Computed properties of LaSeO3H (P21/m)

This crystal was built from LaSeO3F (P21/m; itself a constructed crystal) by replacing F by H.

How was it computed?
HSE06: hybrid DFT (our DFT code), gave the structure
r2SCAN: meta-GGA DFT (our DFT code), relaxed for itself
SevenNet-l3i5+D3(BJ): machine-learned potential, relaxed for itself

Computing times, on virtual CPUs of a shared AMD EPYC server
Method | k-points | One run
HSE06 (our DFT code) | 5×3×4 | 60 s on 2 CPUs
r2SCAN (our DFT code) | 5×3×4 | 39 s on 1 CPU
r2SCAN+D4 (our DFT code) | 5×3×4 | 33 s on 1 CPU
HSE06+BSE (VASP) | 5×3×4 | not given
SevenNet-l3i5+D3(BJ) | n/a | under 1 s on 1 CPU
One run is the wall time to compute the 12-atom cell from scratch, at fixed geometry with those k-points, plus any analysis of its bands, orbitals and charges, which differs between methods. The time of a method with +BSE in its name includes its semilocal bands and screening, but not the run whose gap it borrows.

What does the calculation predict?
Method | Band gap (eV) | Formation energy (eV/atom) | Volume per atom (Å³) | Harmonic-mean electron mass (m_e)
HSE06 | 4.21 | −1.594 | 19.42 | n/a
r2SCAN | 3.26 | −1.650 | 19.35 | 2.995
SevenNet-l3i5+D3(BJ) | n/a | −1.583 | 18.83 | n/a

In HSE06 the gap is indirect. PBEsol in our DFT code disagrees on the harmonic-mean electron mass, giving 2.167 m_e.

What is known of its stability?
At 0 K, HSE06 finds no imaginary vibration at the zone centre, though PBEsol in our DFT code finds almost no stiffness against one strain.

Where are the atoms?
The crystal is monoclinic (P21/m). Its primitive cell in fractional coordinates:
a, b, c = 4.685, 7.363, 6.778 Å; α, β, γ = 90°, 94.56°, 90°
O 0.0208 0.75 0.4936
O 0.9792 0.25 0.5064
O 0.0911 0.0794 0.1782
O 0.9089 0.9206 0.8218
O 0.9089 0.5794 0.8218
O 0.0911 0.4206 0.1782
H 0.5423 0.75 0.1611
H 0.4577 0.25 0.8389
Se 0.7877 0.75 0.6662
Se 0.2123 0.25 0.3338
La 0.0406 0.75 0.1463
La 0.9594 0.25 0.8537

La has 2 H at 2.34 and 5 O at 2.36 to 2.57 Å; Se has 3 O at 1.66 to 1.71 Å.